Relaxed point defects in CaMg9Si10As20 (P21)

Each is one defect in a periodic cell, named by the atoms that it adds and removes. Nearby atoms may have rearranged, and its site needn't be the most stable one. Unless it was free, the lattice is the bulk crystal's, which may come from another functional.

One As vacancy (As79Ca4Mg36Si40, charge +3), loosely relaxed in r2SCAN:
159
Lattice="0 13.1951 0 2.6472 0 15.8804 18.1685 0 0.0055" pbc="T T T"
As 7.729 2.491 0.022
Mg 8.017 6.67 0.071
Mg 8.009 13.059 0.098
Mg 2.857 3.345 0.2
As 7.69 9.252 0.155
As 2.944 5.887 0.423
As 2.941 12.601 0.408
Mg 3.144 9.972 0.567
Si 0.727 0.013 0.841
As 0.618 2.375 0.81
Si 0.737 6.625 0.845
As 0.763 8.99 0.755
As 12.02 8.98 1.52
Si 11.881 0.008 1.631
As 11.988 2.376 1.574
Si 14.145 3.308 1.585
As 13.99 5.668 1.627
Si 11.852 6.62 1.631
Si 14.181 9.91 1.578
As 14.026 12.273 1.59
Si 7.755 3.4 2.101
Si 7.078 9.984 2.323
As 7.374 5.622 2.41
Ca 4.732 6.676 2.484
As 7.323 12.337 2.474
As 4.745 9.538 2.694
Ca 4.548 12.566 2.696
Mg 17.905 3.384 3.045
As 18.227 5.958 3.023
Mg 18.031 9.861 3.045
As 18.257 12.489 3.027
As 15.452 2.583 3.403
Mg 15.679 6.619 3.388
As 15.495 9.218 3.399
Mg 15.707 13.167 3.386
As 10.95 5.935 3.714
As 11.015 12.469 3.701
Mg 11.094 3.322 3.835
As 8.566 8.982 3.832
Mg 11.058 9.848 3.777
As 8.598 2.336 3.921
Si 8.812 13.15 4.038
Si 8.733 6.622 4.062
As 1.581 2.309 4.644
As 1.602 8.979 4.826
Si 1.37 6.625 4.869
Si 3.744 9.934 4.854
Si 1.36 13.137 4.916
As 3.534 5.654 4.956
Si 3.422 3.417 5.314
As 3.468 12.227 5.272
Si 14.769 3.325 5.527
Si 14.777 9.906 5.529
As 14.885 5.684 5.674
As 14.882 12.27 5.671
Mg 12.463 0.001 5.769
Mg 12.454 6.61 5.778
As 12.552 2.609 5.884
As 12.546 9.21 5.861
Mg 7.728 9.909 6.117
As 7.941 12.536 6.15
Mg 7.705 3.374 6.151
As 7.885 5.95 6.161
As 5.207 9.214 6.543
As 5.163 2.609 6.576
Mg 5.366 6.612 6.636
Mg 5.441 13.192 6.655
As 18.602 5.894 6.922
As 16.29 2.379 7.029
As 16.297 8.981 7.044
As 18.547 12.519 6.959
Mg 18.746 3.273 7.067
Mg 18.764 9.889 7.089
Si 16.362 6.614 7.233
Si 16.317 0.013 7.253
As 9.386 2.391 7.893
Si 11.535 3.331 7.888
As 9.392 9 7.905
Si 11.55 9.913 7.884
Si 9.265 0.024 7.992
As 11.38 5.692 7.955
Si 9.24 6.639 7.985
As 11.407 12.281 7.954
Si 4.475 9.914 8.69
Si 4.463 3.33 8.755
As 4.477 5.692 8.885
Mg 1.994 6.612 8.945
As 4.525 12.28 8.874
Mg 2.045 13.164 8.921
As 2.253 2.593 9.025
As 2.257 9.219 9.031
Mg 15.379 3.306 9.278
Mg 15.373 9.902 9.283
As 15.623 5.903 9.368
As 15.592 12.502 9.384
As 12.868 2.6 9.692
Mg 13.083 6.589 9.743
As 12.868 9.197 9.707
Mg 13.066 13.181 9.769
As 8.25 5.916 10.008
As 8.277 12.513 10.022
Mg 8.398 3.318 10.107
Mg 8.383 9.905 10.117
As 5.982 2.371 10.235
As 5.957 8.99 10.239
Si 6.048 0.001 10.382
Si 6.03 6.63 10.371
As 17.341 2.277 10.676
As 17.351 8.9 10.672
Si 19.409 3.289 11.062
Si 17.04 6.62 11.113
Si 19.425 9.9 11.072
As 19.193 12.252 11.139
Si 17.037 13.188 11.118
As 19.178 5.642 11.157
Si 12.121 3.316 11.814
Si 12.085 9.903 11.824
As 12.24 5.672 12.031
As 12.226 12.26 12.049
As 9.896 2.623 12.149
Mg 9.783 6.598 12.054
Mg 9.783 13.192 12.083
As 9.861 9.209 12.165
Mg 5.066 3.294 12.467
As 5.284 5.904 12.496
Mg 5.078 9.876 12.512
As 5.29 12.498 12.498
As 2.542 2.583 12.928
Mg 2.743 6.573 12.899
As 2.556 9.182 12.922
Mg 2.749 13.162 12.896
Ca 16.304 3.197 13.183
As 16.05 6.11 13.207
Ca 16.281 9.638 13.23
As 16.06 12.589 13.185
As 13.6 2.343 13.312
As 13.53 8.969 13.366
Si 13.766 6.634 13.531
Si 13.799 13.192 13.516
As 6.864 2.368 14.2
Si 8.974 3.391 14.164
Si 8.947 9.91 14.217
Si 6.635 0.006 14.279
As 8.807 5.734 14.338
Si 6.622 6.614 14.296
As 6.795 8.979 14.295
As 8.784 12.274 14.323
Si 20 3.314 15.09
Si 20.065 9.899 15.097
As 20.058 5.68 15.195
As 20.062 12.265 15.192
Mg 17.615 13.165 15.24
Mg 17.615 6.577 15.297
As 17.829 2.569 15.497
As 17.9 9.158 15.521
Mg 12.989 3.272 15.63
As 13.142 5.884 15.698
Mg 12.904 9.897 15.688
As 13.181 12.492 15.694

One As vacancy (As79Ca4Mg36Si40, charge -3), loosely relaxed in r2SCAN:
159
Lattice="0 13.1951 0 2.6472 0 15.8804 18.1685 0 0.0055" pbc="T T T"
As 7.89 2.645 0.062
Mg 7.95 0.031 0.204
As 7.674 9.198 0.189
Mg 7.861 6.555 0.269
As 2.952 5.925 0.375
As 3.07 12.57 0.645
As 0.728 2.37 0.681
As 0.808 8.989 0.699
Mg 3.267 9.943 0.73
Si 0.767 6.619 0.807
Si 0.804 0.002 0.868
Mg 3.079 3.433 1.047
As 12.033 8.973 1.515
Si 11.849 0.001 1.642
As 11.981 2.376 1.555
Si 14.145 3.278 1.595
As 13.986 5.651 1.627
Si 11.839 6.603 1.637
Si 14.192 9.916 1.607
As 14.018 12.283 1.612
Si 6.913 3.106 2.231
Si 6.989 9.944 2.345
As 7.159 5.511 2.527
As 7.126 12.312 2.523
Ca 4.783 0.903 2.666
As 4.789 9.184 2.732
Ca 4.436 6.291 2.787
Mg 18.041 3.264 2.987
As 18.254 5.91 2.977
Mg 18.066 9.826 2.998
As 18.231 12.418 2.984
Mg 15.746 -0.001 3.385
As 15.499 2.615 3.396
Mg 15.724 6.573 3.387
As 15.504 9.193 3.42
As 10.894 5.911 3.687
As 10.911 12.463 3.683
As 8.563 2.351 3.818
Si 3.523 3.222 3.814
Mg 10.987 3.273 3.806
As 8.55 8.954 3.821
Mg 11.011 9.847 3.769
Si 8.679 0.006 4.03
Si 8.632 6.563 3.991
As 1.489 2.308 4.721
Si 3.794 9.99 4.72
Si 1.486 6.607 4.783
As 1.638 9.003 4.766
As 3.605 12.347 4.799
Si 1.404 13.173 4.795
As 3.351 5.213 5.228
Si 14.816 3.306 5.548
Si 14.784 9.927 5.538
As 14.88 5.681 5.684
Mg 12.425 6.586 5.728
As 14.88 12.299 5.679
Mg 12.42 13.191 5.726
As 12.568 2.61 5.849
As 12.548 9.206 5.846
Mg 7.566 3.205 6.094
As 7.912 5.864 6.141
Mg 7.657 9.865 6.101
As 7.869 12.485 6.153
As 5.076 2.73 6.537
Mg 5.338 6.437 6.495
As 5.137 9.138 6.502
Mg 5.332 0.172 6.574
As 18.596 5.946 6.843
As 18.622 12.487 6.878
As 16.394 2.418 7.043
Mg 18.983 3.337 6.981
Mg 18.796 9.869 7.02
As 16.291 9.002 7.065
Si 16.405 0.037 7.217
Si 16.371 6.628 7.236
As 9.373 2.386 7.866
Si 11.532 3.302 7.867
As 11.391 5.676 7.936
As 9.382 8.978 7.891
Si 11.531 9.914 7.866
As 11.379 12.284 7.94
Si 9.21 0.016 7.967
Si 9.227 6.602 7.961
Si 4.646 3.255 8.731
Si 4.489 9.921 8.654
Mg 2.081 0.043 8.846
As 4.556 12.3 8.85
As 4.542 5.656 8.853
Mg 2.069 6.563 8.859
As 2.351 2.648 9.04
As 2.265 9.204 9.008
Mg 15.426 3.279 9.284
Mg 15.378 9.944 9.293
As 15.614 5.91 9.378
As 15.638 12.538 9.359
Mg 13.085 -0.001 9.725
As 12.877 2.616 9.69
Mg 13.072 6.58 9.733
As 12.865 9.203 9.697
As 8.269 5.91 10.014
As 8.277 12.506 10.033
Mg 8.346 3.285 10.095
Mg 8.357 9.905 10.101
Si 6.03 6.624 10.347
As 5.937 8.996 10.257
Si 6.051 0.032 10.439
As 5.948 2.39 10.513
As 17.331 8.956 10.729
As 17.323 2.307 10.812
Si 19.443 3.284 11.035
Si 19.442 9.92 11.036
As 19.188 5.66 11.107
Si 17.055 6.656 11.099
As 19.233 12.282 11.083
Si 17.059 13.188 11.139
Si 12.095 3.277 11.833
Si 12.051 9.919 11.808
As 12.246 5.654 12.021
As 12.243 12.279 12.015
Mg 9.776 0.009 12.095
Mg 9.777 6.588 12.089
As 9.852 2.625 12.156
As 9.834 9.221 12.166
As 5.326 5.916 12.492
Mg 5.105 9.899 12.551
As 5.34 12.512 12.591
Mg 5.15 3.29 12.804
Mg 2.795 0.001 12.865
As 2.555 2.614 12.922
Mg 2.776 6.557 12.863
As 2.555 9.182 12.901
As 13.693 2.328 13.241
Ca 16.325 3.367 13.244
As 16.041 6.247 13.235
As 16.068 12.498 13.187
Ca 16.239 9.527 13.305
As 13.469 8.999 13.382
Si 13.815 13.173 13.529
Si 13.71 6.663 13.556
Si 9.011 3.297 14.277
As 8.813 5.685 14.333
Si 6.653 6.642 14.297
As 6.811 9.013 14.335
Si 8.962 9.939 14.253
As 8.819 12.309 14.348
Si 6.649 0.044 14.455
As 6.846 2.418 14.658
Si 20.007 3.29 15.081
Si 20.103 9.931 15.085
As 20.065 5.671 15.157
As 20.138 12.291 15.167
Mg 17.646 13.126 15.241
Mg 17.655 6.599 15.337
As 17.824 2.541 15.501
Mg 13.002 3.286 15.573
As 17.936 9.184 15.552
As 13.089 5.913 15.718
Mg 12.838 9.898 15.73
As 13.127 12.499 15.706

One As vacancy (As79Ca4Mg36Si40, charge +1), relaxed in r2SCAN:
159
Lattice="0 13.1951 0 2.6472 0 15.8804 18.1685 0 0.0055" pbc="T T T"
Mg 2.814 3.432 0.072
Mg 7.947 6.635 0.128
As 7.623 2.534 0.177
As 7.688 9.236 0.169
Mg 7.914 13.096 0.22
As 2.957 5.929 0.408
As 3.089 12.596 0.559
As 0.815 9.013 0.734
Mg 3.276 9.96 0.705
As 0.664 2.355 0.789
Si 0.76 6.649 0.841
Si 0.819 13.177 0.873
As 12.032 8.962 1.529
Si 11.84 0.001 1.648
As 12.002 2.37 1.558
Si 14.163 3.304 1.594
As 13.996 5.666 1.62
Si 14.191 9.897 1.602
As 13.997 12.263 1.621
Si 11.841 6.597 1.652
Si 6.99 9.899 2.343
Si 6.969 3.306 2.358
As 7.357 5.619 2.438
Ca 4.78 0.847 2.544
As 7.084 12.265 2.565
Ca 4.633 6.259 2.677
As 4.786 9.151 2.704
As 18.274 5.929 3.017
Mg 18.056 9.876 3.021
As 18.249 12.493 3.025
Mg 18.014 3.322 3.064
As 15.497 2.605 3.404
Mg 15.712 6.591 3.387
As 15.521 9.201 3.411
Mg 15.715 13.184 3.384
As 10.938 5.903 3.727
As 10.904 12.492 3.701
As 8.551 2.338 3.81
Mg 11.035 3.277 3.814
As 8.574 8.973 3.83
Mg 11.041 9.872 3.775
Si 8.665 13.168 4.026
Si 8.708 6.604 4.056
As 1.625 2.322 4.736
Si 3.807 9.959 4.688
As 3.634 12.33 4.665
As 1.635 9.033 4.794
Si 1.457 13.145 4.835
Si 3.735 3.318 4.853
Si 1.412 6.668 4.851
As 3.486 5.588 5.214
Si 14.793 3.312 5.537
Si 14.793 9.911 5.534
As 14.886 5.679 5.676
As 14.892 12.278 5.678
Mg 12.45 6.603 5.765
Mg 12.434 13.175 5.753
As 12.565 2.595 5.87
As 12.556 9.214 5.851
Mg 7.732 3.264 6.108
Mg 7.723 9.893 6.117
As 7.917 5.887 6.171
As 7.9 12.505 6.167
As 5.197 2.556 6.519
As 5.171 9.264 6.501
Mg 5.333 13.11 6.517
Mg 5.446 6.674 6.608
As 18.596 5.934 6.887
As 18.642 12.495 6.898
As 16.353 2.384 7.022
Mg 18.821 3.319 7.017
As 16.3 8.988 7.062
Mg 18.78 9.874 7.053
Si 16.402 0.011 7.214
Si 16.358 6.621 7.237
As 9.415 2.379 7.91
Si 11.569 3.305 7.895
As 9.406 8.974 7.905
Si 11.557 9.905 7.882
Si 9.243 0.012 7.982
As 11.41 5.673 7.962
Si 9.259 6.608 7.989
As 11.394 12.271 7.958
Si 4.458 3.32 8.66
Si 4.455 9.922 8.663
As 4.512 5.689 8.83
As 4.495 12.288 8.834
Mg 2.028 0.001 8.922
Mg 2.032 6.598 8.9
As 2.237 2.622 9.02
As 2.239 9.213 9.027
Mg 15.43 3.293 9.276
Mg 15.394 9.917 9.302
As 15.632 5.9 9.374
As 15.647 12.518 9.357
As 12.906 2.59 9.713
As 12.885 9.193 9.707
Mg 13.099 13.168 9.739
Mg 13.095 6.58 9.755
As 8.264 5.915 10.023
As 8.261 12.506 10.019
Mg 8.388 3.31 10.108
Mg 8.378 9.898 10.108
As 5.963 2.373 10.18
As 5.946 8.984 10.211
Si 6.029 0.005 10.352
Si 6.032 6.619 10.356
As 17.307 2.326 10.813
As 17.313 8.925 10.774
Si 17.038 0.012 11.139
Si 19.405 3.314 11.069
As 19.197 5.671 11.132
Si 17.043 6.622 11.128
Si 19.414 9.901 11.07
As 19.192 12.262 11.147
Si 12.102 3.292 11.832
Si 12.086 9.891 11.825
As 12.242 5.654 12.034
As 12.243 12.253 12.022
Mg 9.788 6.585 12.083
Mg 9.789 13.19 12.073
As 9.869 2.618 12.156
As 9.86 9.202 12.161
Mg 5.087 3.299 12.422
As 5.302 5.918 12.495
Mg 5.09 9.868 12.502
As 5.283 12.488 12.493
As 2.564 2.602 12.917
Mg 2.755 6.576 12.896
As 2.559 9.185 12.914
Mg 2.76 13.176 12.89
As 16.045 6.071 13.216
As 16.036 12.639 13.22
Ca 16.186 3.133 13.314
Ca 16.244 9.691 13.312
As 13.474 2.345 13.435
As 13.518 8.95 13.382
Si 13.747 0.005 13.557
Si 13.756 6.609 13.552
As 6.843 2.333 14.164
Si 8.974 3.319 14.229
Si 8.96 9.913 14.225
As 8.797 5.688 14.335
Si 6.648 6.644 14.296
As 6.797 9.01 14.311
As 8.805 12.277 14.307
Si 6.628 13.164 14.319
Si 20.028 3.315 15.092
Si 20.1 9.911 15.098
As 20.067 5.691 15.2
As 20.134 12.275 15.202
Mg 17.618 6.582 15.289
Mg 17.653 13.14 15.283
As 17.867 2.549 15.521
As 17.932 9.168 15.54
As 13.11 5.885 15.723
Mg 12.878 9.877 15.713
As 13.109 12.485 15.732
Mg 12.821 3.275 15.765

One As vacancy (As79Ca4Mg36Si40, charge -1), relaxed in r2SCAN:
159
Lattice="0 13.1951 0 2.6472 0 15.8804 18.1685 0 0.0055" pbc="T T T"
Mg 7.892 6.565 0.205
As 7.683 9.191 0.163
Mg 7.934 13.187 0.174
As 3.008 5.896 0.449
Mg 3.195 3.336 0.502
Mg 3.307 10.004 0.739
As 3.177 12.653 0.658
As 0.816 2.397 0.82
As 0.864 9.002 0.757
Si 0.887 0.017 0.924
Si 0.814 6.629 0.869
As 12.034 2.369 1.484
As 12.053 8.96 1.494
Si 14.198 3.294 1.61
As 14.016 5.661 1.62
Si 11.857 6.59 1.624
Si 14.216 9.894 1.613
As 14.017 12.26 1.631
Si 11.856 13.192 1.614
Si 6.854 3.179 2.037
Si 6.979 9.908 2.323
As 7.171 5.545 2.461
As 7.081 12.278 2.488
As 4.777 9.157 2.739
Ca 4.848 0.957 2.809
Ca 4.483 6.27 2.87
As 18.284 5.907 3.03
Mg 18.075 9.87 3.035
As 18.252 12.478 3.038
Mg 18.066 3.273 3.113
As 15.513 2.612 3.432
Mg 15.73 6.575 3.408
As 15.526 9.195 3.436
Mg 15.73 13.19 3.403
As 8.439 2.342 3.679
Mg 10.922 3.243 3.707
As 10.901 5.882 3.666
Mg 11.014 9.872 3.728
As 10.892 12.493 3.657
As 8.557 8.948 3.792
Si 8.652 6.56 3.953
Si 8.644 13.194 3.96
Si 3.663 3.209 4.594
Si 3.781 9.98 4.72
As 1.62 9.018 4.827
As 3.571 12.344 4.775
Si 1.416 6.642 4.885
Si 1.384 13.189 4.892
As 1.479 2.342 4.959
As 3.371 5.465 5.396
Si 14.751 3.306 5.548
Si 14.766 9.922 5.545
As 14.843 5.679 5.689
Mg 12.398 6.593 5.712
As 14.864 12.291 5.694
Mg 12.403 13.193 5.716
As 12.502 2.616 5.781
As 12.526 9.212 5.816
Mg 7.615 3.257 5.976
As 7.898 5.884 6.107
Mg 7.693 9.881 6.073
As 7.872 12.496 6.105
As 5.105 2.6 6.458
As 5.153 9.244 6.516
Mg 5.405 6.632 6.573
Mg 5.318 13.178 6.572
As 18.527 5.956 6.909
As 18.584 12.466 6.939
As 16.239 2.389 7.106
Mg 18.712 3.335 7.143
As 16.253 8.994 7.089
Mg 18.75 9.853 7.08
Si 16.361 0.015 7.257
Si 16.303 6.628 7.265
As 9.344 2.385 7.784
Si 11.501 3.31 7.806
Si 11.523 9.912 7.845
Si 9.206 0.017 7.923
As 11.375 5.679 7.923
Si 9.219 6.608 7.94
As 9.372 8.979 7.878
As 11.368 12.281 7.927
Si 4.466 3.308 8.637
Si 4.452 9.919 8.679
As 4.543 5.691 8.837
Mg 2.016 0.021 8.914
Mg 2.049 6.562 8.87
As 4.491 12.289 8.875
As 2.235 9.194 9.045
As 2.241 2.639 9.058
Mg 15.383 9.915 9.341
Mg 15.359 3.304 9.351
As 15.603 5.914 9.417
As 15.625 12.518 9.406
As 12.836 2.601 9.628
Mg 13.058 6.58 9.729
As 12.857 9.197 9.672
Mg 13.073 13.184 9.72
Mg 8.357 3.304 10.008
As 8.266 5.917 9.997
As 8.257 12.514 9.983
Mg 8.36 9.907 10.087
As 5.934 2.391 10.233
As 5.937 8.986 10.239
Si 6.033 0.024 10.383
Si 6.036 6.615 10.38
As 17.34 2.323 10.777
As 17.304 8.943 10.841
Si 19.436 3.318 11.107
As 19.207 5.682 11.139
Si 19.424 9.903 11.087
Si 17.059 0.018 11.156
Si 17.045 6.628 11.154
As 19.214 12.267 11.157
Si 12.08 3.289 11.758
Si 12.067 9.892 11.795
As 9.858 2.611 12.05
As 12.244 5.648 12.014
As 12.258 12.25 12.008
Mg 9.792 13.183 12.039
Mg 9.792 6.594 12.053
As 9.842 9.213 12.145
Mg 5.137 3.301 12.533
As 5.325 5.922 12.526
Mg 5.119 9.886 12.535
As 5.328 12.506 12.546
Mg 2.783 6.583 12.899
As 2.584 9.197 12.93
Mg 2.798 13.184 12.903
As 2.597 2.608 12.955
As 13.639 2.333 13.191
As 16.051 6.069 13.242
Ca 16.338 3.124 13.323
As 13.51 8.95 13.344
As 16.086 12.651 13.251
Ca 16.234 9.699 13.383
Si 13.786 0 13.528
Si 13.753 6.611 13.541
Si 9.052 3.297 14.149
Si 8.965 9.909 14.231
As 6.895 2.369 14.274
As 8.834 5.673 14.29
Si 6.681 6.621 14.333
As 6.806 9 14.346
As 8.839 12.279 14.288
Si 6.677 0.005 14.382
Si 20.134 3.33 15.147
Si 20.156 9.921 15.126
As 20.116 5.7 15.214
As 20.213 12.288 15.231
Mg 17.663 6.584 15.304
Mg 17.728 13.136 15.318
Mg 13.008 3.292 15.534
As 17.976 2.54 15.575
As 17.982 9.174 15.56
As 13.106 5.904 15.709
Mg 12.858 9.87 15.689
As 13.122 12.485 15.696
As 10.53 2.612 15.842

One As vacancy (As79Ca4Mg36Si40, charge +2, atomic moments summing to 0.4 μB), loosely relaxed in r2SCAN:
159
Lattice="0 13.1951 0 2.6472 0 15.8804 18.1685 0 0.0055" pbc="T T T"
As 7.823 2.588 0.02
Mg 7.997 13.183 0.091
Mg 7.995 6.585 0.152
As 7.673 9.194 0.176
Mg 2.94 3.301 0.273
As 2.935 5.858 0.413
As 2.936 12.597 0.417
Mg 3.15 9.977 0.585
Si 0.724 0.018 0.845
As 0.642 2.382 0.795
Si 0.742 6.618 0.84
As 0.768 8.987 0.757
As 11.999 2.382 1.541
As 12.02 8.988 1.528
Si 11.859 0.015 1.64
Si 14.155 3.303 1.573
As 13.992 5.666 1.629
Si 11.852 6.626 1.642
Si 14.175 9.925 1.589
As 14.012 12.286 1.595
Si 7.207 3.257 2.195
Si 7.09 9.988 2.331
Ca 4.755 6.722 2.43
As 7.359 12.333 2.45
As 7.326 5.582 2.467
As 4.748 9.58 2.702
Ca 4.592 12.652 2.685
Mg 17.916 3.383 3.029
As 18.223 5.959 3.021
Mg 18.035 9.863 3.047
As 18.249 12.493 3.03
As 15.463 2.587 3.397
Mg 15.677 6.622 3.389
As 15.495 9.225 3.405
Mg 15.697 13.17 3.39
As 10.945 5.929 3.714
As 10.986 12.493 3.716
As 8.599 2.365 3.843
Mg 11.057 3.313 3.785
As 8.567 8.977 3.841
Mg 11.045 9.874 3.782
Si 8.713 6.604 4.037
Si 8.777 0.012 4.052
As 1.595 2.316 4.63
As 1.606 8.987 4.829
As 3.548 5.663 4.916
Si 1.383 6.629 4.857
Si 3.749 9.948 4.851
Si 1.366 13.145 4.909
Si 3.453 3.427 5.271
As 3.479 12.245 5.252
Si 14.768 3.326 5.521
Si 14.773 9.909 5.534
As 14.885 5.688 5.676
As 14.874 12.274 5.677
Mg 12.451 0.012 5.767
Mg 12.445 6.608 5.771
As 12.544 2.622 5.857
As 12.542 9.212 5.862
Mg 7.74 3.34 6.082
Mg 7.731 9.897 6.123
As 7.905 5.931 6.158
As 7.934 12.515 6.157
As 5.205 9.202 6.539
As 5.176 2.623 6.56
Mg 5.387 6.593 6.601
Mg 5.448 0.009 6.657
As 18.613 5.898 6.911
As 16.3 2.383 7.02
Mg 18.758 3.277 7.038
As 18.553 12.522 6.952
As 16.291 8.984 7.054
Mg 18.762 9.889 7.092
Si 16.321 0.016 7.249
Si 16.369 6.614 7.232
As 9.383 2.388 7.885
Si 11.536 3.324 7.875
As 9.392 8.993 7.918
Si 11.547 9.913 7.888
Si 9.257 0.02 7.993
As 11.387 5.687 7.956
Si 9.243 6.629 7.986
As 11.404 12.281 7.957
Si 4.467 3.332 8.741
Si 4.482 9.91 8.685
As 4.489 5.695 8.864
Mg 2.006 6.607 8.941
As 4.531 12.277 8.872
Mg 2.055 13.167 8.91
As 2.253 2.598 9.009
As 2.264 9.217 9.032
Mg 15.4 3.291 9.281
Mg 15.36 9.915 9.289
As 15.626 5.897 9.367
As 15.599 12.51 9.384
As 12.883 2.605 9.676
Mg 13.082 6.587 9.745
As 12.861 9.198 9.718
Mg 13.066 13.187 9.769
As 8.261 5.911 10.017
As 8.28 12.517 10.034
Mg 8.407 3.31 10.103
Mg 8.379 9.907 10.126
As 5.978 2.37 10.234
As 5.955 8.984 10.243
Si 6.038 6.623 10.364
Si 6.048 13.192 10.389
As 17.367 8.912 10.641
As 17.331 2.27 10.73
Si 19.41 3.276 11.053
Si 17.049 6.636 11.096
Si 19.435 9.909 11.071
As 19.202 12.259 11.128
Si 17.034 13.17 11.139
As 19.18 5.636 11.156
Si 12.141 3.298 11.813
Si 12.068 9.914 11.832
As 12.253 5.662 12.033
As 12.221 12.27 12.048
Mg 9.776 -0.001 12.109
As 9.91 2.621 12.144
Mg 9.788 6.581 12.084
As 9.85 9.2 12.173
Mg 5.087 3.288 12.486
As 5.286 5.898 12.488
Mg 5.086 9.862 12.524
As 5.29 12.485 12.505
As 2.556 2.583 12.915
Mg 2.751 6.568 12.896
As 2.555 9.178 12.927
Mg 2.752 13.16 12.899
Ca 16.329 3.322 13.192
As 16.055 6.211 13.217
Ca 16.275 9.531 13.229
As 16.057 12.496 13.18
As 13.67 2.329 13.269
As 13.501 8.995 13.39
Si 13.745 6.664 13.541
Si 13.816 13.172 13.52
As 6.875 2.354 14.205
Si 9.014 3.336 14.199
Si 8.949 9.893 14.238
Si 6.629 6.592 14.296
As 6.794 8.962 14.316
Si 6.638 13.192 14.286
As 8.802 5.694 14.353
As 8.785 12.258 14.354
Si 20.012 3.309 15.078
Si 20.069 9.906 15.104
As 20.059 5.676 15.189
As 20.057 12.272 15.196
Mg 17.592 13.146 15.225
Mg 17.632 6.596 15.322
As 17.839 2.557 15.481
As 17.904 9.175 15.537
Mg 13.004 3.286 15.587
As 13.151 5.895 15.704
Mg 12.867 9.906 15.719
As 13.158 12.502 15.698

One As vacancy (As79Ca4Mg36Si40, charge -2, atomic moments summing to 0.3 μB), loosely relaxed in r2SCAN:
159
Lattice="0 13.1951 0 2.6472 0 15.8804 18.1685 0 0.0055" pbc="T T T"
As 7.871 2.621 0.012
Mg 7.925 0.006 0.203
Mg 7.874 6.557 0.233
As 7.671 9.197 0.181
As 2.968 5.881 0.402
As 3.122 12.597 0.62
As 0.806 2.398 0.726
Mg 3.247 3.315 0.739
As 0.833 8.994 0.742
Mg 3.288 9.962 0.734
Si 0.793 6.619 0.838
Si 0.856 0.026 0.89
As 12.025 2.369 1.517
As 12.051 8.96 1.493
Si 14.192 3.276 1.598
As 14.007 5.648 1.626
Si 11.854 6.591 1.628
Si 14.208 9.908 1.611
As 14.02 12.273 1.619
Si 11.854 13.191 1.629
Si 6.889 3.112 2.157
Si 6.97 9.939 2.335
As 7.185 5.509 2.489
As 7.063 12.314 2.526
Ca 4.729 0.994 2.681
As 4.78 9.142 2.737
Ca 4.476 6.222 2.799
Mg 18.107 3.249 3.044
As 18.278 5.893 3.009
Mg 18.073 9.869 3.027
As 18.25 12.475 3.018
As 15.536 2.617 3.416
Mg 15.735 6.567 3.399
As 15.52 9.191 3.428
Mg 15.738 13.194 3.392
As 8.557 2.344 3.737
As 10.902 5.902 3.677
Mg 11.014 9.847 3.737
As 10.899 12.463 3.664
Mg 10.987 3.264 3.752
As 8.551 8.953 3.793
Si 8.663 0.005 3.988
Si 8.643 6.562 3.964
Si 3.745 3.171 4.543
Si 3.784 9.978 4.71
As 1.622 9.01 4.814
As 3.584 12.341 4.753
As 1.528 2.329 4.887
Si 1.432 6.629 4.852
Si 1.399 13.182 4.865
As 3.383 5.438 5.338
Si 14.787 3.305 5.545
Si 14.773 9.922 5.539
As 14.854 5.679 5.687
Mg 12.409 6.594 5.719
As 14.87 12.292 5.684
Mg 12.405 13.186 5.713
As 12.542 2.608 5.813
As 12.534 9.211 5.829
Mg 7.628 3.24 5.999
As 7.901 5.881 6.121
Mg 7.691 9.88 6.077
As 7.883 12.493 6.126
Mg 5.327 0.015 6.542
As 5.114 2.622 6.502
Mg 5.388 6.606 6.55
As 5.154 9.229 6.508
As 18.545 5.955 6.89
As 18.595 12.46 6.916
As 16.296 2.393 7.089
Mg 18.782 3.335 7.069
As 16.256 8.997 7.088
Mg 18.758 9.847 7.068
Si 16.379 0.017 7.241
Si 16.32 6.627 7.257
As 9.361 2.389 7.825
Si 11.52 3.308 7.832
Si 9.213 0.019 7.944
As 11.384 5.679 7.927
Si 9.222 6.605 7.95
As 9.376 8.979 7.884
Si 11.526 9.914 7.855
As 11.378 12.284 7.933
Si 4.492 3.306 8.674
Si 4.469 9.928 8.667
As 4.538 5.693 8.834
Mg 2.036 0.022 8.882
Mg 2.051 6.573 8.865
As 4.512 12.299 8.851
As 2.247 2.64 9.039
As 2.252 9.205 9.032
Mg 15.398 3.283 9.338
Mg 15.363 9.942 9.321
As 15.601 5.908 9.405
As 15.63 12.533 9.388
As 12.861 2.609 9.653
Mg 13.059 6.581 9.735
As 12.854 9.2 9.686
Mg 13.078 13.192 9.725
Mg 8.357 3.299 10.049
As 8.265 5.916 10.004
As 8.26 12.519 10.003
Mg 8.355 9.913 10.091
As 5.936 8.993 10.243
As 5.929 2.397 10.304
Si 6.031 0.031 10.392
Si 6.031 6.621 10.368
As 17.331 8.954 10.739
As 17.299 2.323 10.87
Si 19.418 3.298 11.077
As 19.194 5.671 11.125
Si 17.053 6.656 11.115
Si 19.436 9.923 11.066
As 19.22 12.284 11.127
Si 17.048 13.193 11.168
Si 12.101 3.277 11.793
Si 12.046 9.911 11.8
As 12.249 5.648 12.02
As 12.243 12.269 12.009
Mg 9.778 0.003 12.068
As 9.867 2.621 12.093
Mg 9.784 6.589 12.073
As 9.829 9.215 12.151
As 5.318 5.922 12.507
Mg 5.11 9.894 12.539
As 5.324 12.51 12.547
Mg 5.138 3.299 12.608
Mg 2.793 -0.001 12.893
As 2.577 2.615 12.925
Mg 2.776 6.572 12.888
As 2.566 9.192 12.92
As 13.68 2.318 13.215
As 16.051 6.236 13.246
As 16.063 12.503 13.212
Ca 16.307 3.347 13.327
Ca 16.24 9.528 13.322
As 13.47 8.99 13.37
Si 13.803 13.168 13.529
Si 13.719 6.655 13.552
Si 9.032 3.292 14.199
Si 8.958 9.92 14.24
As 8.816 5.674 14.308
Si 6.658 6.625 14.319
As 6.801 9.001 14.338
As 8.826 12.288 14.313
Si 6.661 0.021 14.391
As 6.868 2.39 14.369
Si 20.072 3.3 15.109
Si 20.136 9.935 15.114
As 20.089 5.679 15.188
As 20.17 12.298 15.21
Mg 17.676 6.611 15.343
Mg 17.669 13.116 15.259
As 17.898 2.528 15.525
Mg 12.993 3.269 15.555
As 17.964 9.197 15.555
As 13.102 5.898 15.712
Mg 12.84 9.894 15.72
As 13.116 12.5 15.707
